Relaxed structures: Rh(111) on Sr-ended SrZrO3(101) (orthorhombic perovskite structure)

The metal film is strained to fit the substrate, and the learned potential PET-MAD placed it. DFT then relaxed the substrate's upper half and the film's two nearest planes, with the rest of the film rigid.

The interface (48 O, 84 Rh, 16 Sr and 16 Zr atoms), relaxed in r2SCAN+rVV10:
164
Lattice="0 -8.1875 0 16.4056 0 0 0 0 26.5404" pbc="T T F"
O 4.224 -6.146 5.5
O 12.426 -6.146 5.5
O 2.16 -3.95 5.731
O 10.363 -3.95 5.731
O 8.1 -2.052 5.691
O 16.303 -2.052 5.691
O 2.164 -0.163 5.724
O 10.367 -0.163 5.724
Zr 4.196 -8.124 5.964
Zr 12.399 -8.124 5.964
Zr 4.192 -4.167 5.963
Zr 12.395 -4.167 5.963
Zr 0.12 -4.082 5.985
Zr 8.323 -4.082 5.985
Zr 0.126 -0.016 5.985
Zr 8.329 -0.016 5.985
O 4.343 -2.051 6.148
O 12.546 -2.051 6.148
O 0.217 -6.143 6.199
O 8.42 -6.143 6.199
O 6.255 -8.082 6.282
O 14.457 -8.082 6.282
O 6.255 -4.208 6.287
O 14.458 -4.208 6.287
Sr 2.253 -2.051 7.576
Sr 10.456 -2.051 7.576
Sr 6.393 -2.047 7.815
Sr 14.596 -2.047 7.815
O 3.889 -7.863 7.914
O 12.092 -7.863 7.914
O 3.889 -4.418 7.914
O 12.092 -4.418 7.914
O 0.383 -3.769 7.916
O 8.586 -3.769 7.916
O 0.383 -0.325 7.916
O 8.586 -0.325 7.916
Sr 6.082 -6.141 8.014
Sr 14.284 -6.141 8.014
Sr 2.035 -6.141 8.07
Sr 10.238 -6.141 8.07
O 14.416 -3.871 9.65
O 3.856 -2.083 9.649
O 8.082 -6.105 9.655
O 16.266 -6.133 9.652
O 12.05 -2.049 9.656
O 14.419 -0.22 9.676
O 6.21 -3.883 9.817
O 6.213 -0.235 9.786
Zr 8.279 -8.178 10.036
Zr 0.046 -4.077 9.991
Zr 4.133 -4.104 9.991
Zr 12.386 -4.06 9.983
Zr 8.301 -4.043 9.996
Zr 0.051 -0.004 10.011
Zr 4.146 -0.047 10.023
Zr 12.38 -0.035 9.996
O 10.327 -7.971 10.234
O 2.09 -7.941 10.221
O 4.401 -6.172 10.192
O 12.54 -6.14 10.174
O 2.079 -4.357 10.211
O 10.331 -4.289 10.226
O 0.218 -2.04 10.339
O 8.408 -2.016 10.367
Sr 6.287 -6.056 11.794
Sr 14.366 -6.112 11.793
Sr 2.269 -2.091 11.765
Sr 6.213 -2.074 11.76
Sr 10.513 -2.056 11.763
Sr 14.529 -2.06 11.769
Sr 1.886 -6.149 11.865
Sr 10.192 -6.126 11.854
O 16.156 -7.792 12.048
O 8.125 -7.695 12.036
O 16.106 -4.378 12.032
O 12.703 -3.753 12.017
O 4.246 -0.545 12.02
O 12.674 -0.385 12.021
O 8.162 -4.305 12.06
O 4.228 -3.877 12.053
Rh 3.926 -4.156 14.145
Rh 8.463 -4.01 14.142
Rh 15.696 -4.497 14.209
Rh 13.113 -3.606 14.186
Rh 13.177 -0.688 14.235
Rh 15.622 -7.405 14.274
Rh 8.435 -6.753 14.396
Rh 3.958 -1.382 14.354
Rh 8.539 -1.188 14.437
Rh 6.195 -8.138 14.504
Rh 10.865 -7.737 14.515
Rh 3.867 -6.937 14.473
Rh 13.143 -6.227 14.502
Rh 10.895 -4.947 14.527
Rh 1.519 -3.073 14.509
Rh 15.673 -1.834 14.513
Rh 1.548 -0.305 14.489
Rh 1.546 -5.73 14.594
Rh 6.203 -5.371 14.573
Rh 6.243 -2.688 14.556
Rh 10.931 -2.251 14.576
Rh 14.034 -7.555 16.521
Rh 9.276 -5.266 16.533
Rh 14.049 -4.775 16.484
Rh 9.282 -2.559 16.537
Rh 13.981 -2.094 16.488
Rh 9.33 -7.972 16.607
Rh 2.293 -7.131 16.63
Rh 6.975 -6.755 16.635
Rh 11.655 -6.358 16.642
Rh 16.304 -6.019 16.558
Rh 4.615 -5.582 16.593
Rh 2.351 -4.365 16.611
Rh 7.011 -4.014 16.635
Rh 11.71 -3.618 16.632
Rh 16.33 -3.283 16.59
Rh 4.621 -2.866 16.552
Rh 2.317 -1.662 16.582
Rh 6.994 -1.294 16.637
Rh 11.706 -0.882 16.629
Rh 16.372 -0.514 16.627
Rh 4.647 -0.128 16.623
Rh 7.763 -8.113 18.714
Rh 12.45 -7.723 18.714
Rh 0.732 -7.333 18.714
Rh 5.42 -6.943 18.714
Rh 10.107 -6.553 18.714
Rh 14.794 -6.163 18.714
Rh 3.076 -5.773 18.714
Rh 7.763 -5.383 18.714
Rh 12.45 -4.994 18.714
Rh 0.732 -4.604 18.714
Rh 5.42 -4.214 18.714
Rh 10.107 -3.824 18.714
Rh 14.794 -3.434 18.714
Rh 3.076 -3.044 18.714
Rh 7.763 -2.654 18.714
Rh 12.45 -2.264 18.714
Rh 0.732 -1.874 18.714
Rh 5.42 -1.485 18.714
Rh 10.107 -1.095 18.714
Rh 14.794 -0.705 18.714
Rh 3.076 -0.315 18.714
Rh 10.888 -7.853 20.901
Rh 15.575 -7.463 20.901
Rh 3.857 -7.073 20.901
Rh 8.545 -6.683 20.901
Rh 13.232 -6.293 20.901
Rh 1.514 -5.903 20.901
Rh 6.201 -5.513 20.901
Rh 10.888 -5.123 20.901
Rh 15.575 -4.734 20.901
Rh 3.857 -4.344 20.901
Rh 8.545 -3.954 20.901
Rh 13.232 -3.564 20.901
Rh 1.514 -3.174 20.901
Rh 6.201 -2.784 20.901
Rh 10.888 -2.394 20.901
Rh 15.575 -2.004 20.901
Rh 3.857 -1.615 20.901
Rh 8.545 -1.225 20.901
Rh 13.232 -0.835 20.901
Rh 1.514 -0.445 20.901
Rh 6.201 -0.055 20.901

The substrate's slab alone (48 O, 16 Sr and 16 Zr atoms), relaxed in r2SCAN+rVV10:
80
Lattice="0 -8.1875 0 16.4056 0 0 0 0 26.5404" pbc="T T F"
O 4.224 -6.146 5.5
O 12.426 -6.146 5.5
O 2.16 -3.95 5.731
O 10.363 -3.95 5.731
O 8.1 -2.052 5.691
O 16.303 -2.052 5.691
O 2.164 -0.163 5.724
O 10.367 -0.163 5.724
Zr 4.196 -8.124 5.964
Zr 12.399 -8.124 5.964
Zr 4.192 -4.167 5.963
Zr 12.395 -4.167 5.963
Zr 0.12 -4.082 5.985
Zr 8.323 -4.082 5.985
Zr 0.126 -0.016 5.985
Zr 8.329 -0.016 5.985
O 4.343 -2.051 6.148
O 12.546 -2.051 6.148
O 0.217 -6.143 6.199
O 8.42 -6.143 6.199
O 6.255 -8.082 6.282
O 14.457 -8.082 6.282
O 6.255 -4.208 6.287
O 14.458 -4.208 6.287
Sr 2.253 -2.051 7.576
Sr 10.456 -2.051 7.576
Sr 6.393 -2.047 7.815
Sr 14.596 -2.047 7.815
O 3.889 -7.863 7.914
O 12.092 -7.863 7.914
O 3.889 -4.418 7.914
O 12.092 -4.418 7.914
O 0.383 -3.769 7.916
O 8.586 -3.769 7.916
O 0.383 -0.325 7.916
O 8.586 -0.325 7.916
Sr 6.082 -6.141 8.014
Sr 14.284 -6.141 8.014
Sr 2.035 -6.141 8.07
Sr 10.238 -6.141 8.07
O 7.948 -6.14 9.675
O 16.151 -6.14 9.675
O 3.722 -2.046 9.721
O 11.925 -2.046 9.721
O 6.225 -3.711 9.774
O 14.428 -3.711 9.774
O 6.225 -0.382 9.774
O 14.428 -0.382 9.774
Zr 4.165 -8.186 10.015
Zr 12.368 -8.186 10.015
Zr 0.083 -4.069 10.03
Zr 4.166 -4.094 10.015
Zr 8.286 -4.069 10.03
Zr 12.369 -4.094 10.015
Zr 0.083 -0.024 10.031
Zr 8.286 -0.024 10.031
O 2.116 -7.762 10.214
O 10.319 -7.762 10.214
O 4.606 -6.14 10.169
O 12.809 -6.14 10.169
O 2.116 -4.515 10.215
O 10.319 -4.515 10.215
O 0.362 -2.046 10.441
O 8.565 -2.046 10.441
Sr 2.435 -2.047 11.838
Sr 6.214 -2.046 11.777
Sr 10.638 -2.047 11.838
Sr 14.417 -2.046 11.777
Sr 6.317 -6.14 11.894
Sr 14.52 -6.14 11.894
O 8.085 -7.814 12.032
O 16.287 -7.814 12.032
Sr 1.787 -6.14 11.982
Sr 9.99 -6.14 11.982
O 8.084 -4.464 12.033
O 16.287 -4.464 12.033
O 4.311 -3.724 12.006
O 12.514 -3.724 12.006
O 4.31 -0.369 12.006
O 12.513 -0.369 12.006

The strained film alone (84 Rh atoms), relaxed in r2SCAN+rVV10:
84
Lattice="0 -8.1875 0 16.4056 0 0 0 0 26.5404" pbc="T T F"
Rh 5.715 -8.101 14.407
Rh 10.403 -7.712 14.407
Rh 15.09 -7.322 14.407
Rh 3.372 -6.932 14.407
Rh 8.059 -6.542 14.407
Rh 12.746 -6.152 14.407
Rh 1.028 -5.762 14.407
Rh 5.715 -5.372 14.407
Rh 10.403 -4.983 14.407
Rh 15.09 -4.593 14.407
Rh 3.372 -4.203 14.407
Rh 8.059 -3.813 14.407
Rh 12.746 -3.423 14.407
Rh 1.028 -3.033 14.407
Rh 5.715 -2.643 14.407
Rh 10.403 -2.253 14.407
Rh 15.09 -1.864 14.407
Rh 3.372 -1.474 14.407
Rh 8.059 -1.084 14.407
Rh 12.746 -0.694 14.407
Rh 1.028 -0.304 14.407
Rh 8.842 -7.902 16.54
Rh 13.53 -7.512 16.54
Rh 1.811 -7.122 16.54
Rh 6.499 -6.732 16.54
Rh 11.186 -6.342 16.54
Rh 15.873 -5.952 16.54
Rh 4.155 -5.562 16.54
Rh 8.842 -5.172 16.54
Rh 13.53 -4.782 16.54
Rh 1.811 -4.393 16.54
Rh 6.499 -4.003 16.54
Rh 11.186 -3.613 16.54
Rh 15.873 -3.223 16.54
Rh 4.155 -2.833 16.54
Rh 8.842 -2.443 16.54
Rh 13.53 -2.053 16.54
Rh 1.811 -1.663 16.54
Rh 6.499 -1.274 16.54
Rh 11.186 -0.884 16.54
Rh 15.873 -0.494 16.54
Rh 4.155 -0.104 16.54
Rh 7.281 -8.086 18.658
Rh 11.968 -7.696 18.658
Rh 0.25 -7.306 18.658
Rh 4.937 -6.916 18.658
Rh 9.624 -6.526 18.658
Rh 14.312 -6.136 18.658
Rh 2.593 -5.747 18.658
Rh 7.281 -5.357 18.658
Rh 11.968 -4.967 18.658
Rh 0.25 -4.577 18.658
Rh 4.937 -4.187 18.658
Rh 9.624 -3.797 18.658
Rh 14.312 -3.407 18.658
Rh 2.593 -3.017 18.658
Rh 7.281 -2.628 18.658
Rh 11.968 -2.238 18.658
Rh 0.25 -1.848 18.658
Rh 4.937 -1.458 18.658
Rh 9.624 -1.068 18.658
Rh 14.312 -0.678 18.658
Rh 2.593 -0.288 18.658
Rh 10.405 -7.826 20.845
Rh 15.093 -7.436 20.845
Rh 3.374 -7.046 20.845
Rh 8.062 -6.656 20.845
Rh 12.749 -6.266 20.845
Rh 1.031 -5.877 20.845
Rh 5.718 -5.487 20.845
Rh 10.405 -5.097 20.845
Rh 15.093 -4.707 20.845
Rh 3.374 -4.317 20.845
Rh 8.062 -3.927 20.845
Rh 12.749 -3.537 20.845
Rh 1.031 -3.147 20.845
Rh 5.718 -2.758 20.845
Rh 10.405 -2.368 20.845
Rh 15.093 -1.978 20.845
Rh 3.374 -1.588 20.845
Rh 8.062 -1.198 20.845
Rh 12.749 -0.808 20.845
Rh 1.031 -0.418 20.845
Rh 5.718 -0.028 20.845
